Relaxed crystal structures

PbSO4 (I41/a), relaxed in r2SCAN:
{"group": "I4_1/a", "origin": 2, "cell": {"a": 5.053, "c": 12.448}, "sites": [["Pb", "4b", 0, 0.25, 0.625], ["S", "4a", 0, 0.25, 0.125], ["O", "16f", 0.2252, 0.1604, 0.0577]]}

PbSO4 (I41/amd), relaxed in r2SCAN:
{"group": "I4_1/amd", "origin": 2, "cell": {"a": 7.383, "c": 6.472}, "sites": [["Pb", "4a", 0, 0.75, 0.125], ["S", "4b", 0, 0.25, 0.375], ["O", "16h", 0, 0.0885, 0.2383]]}

PbSO4 (I-42m), relaxed in r2SCAN:
{"group": "I-42m", "cell": {"a": 5.178, "c": 6.609}, "sites": [["Pb", "2b", 0, 0, 0.5], ["S", "2a", 0, 0, 0], ["O", "8i", 0.1635, 0.1635, 0.1329]]}
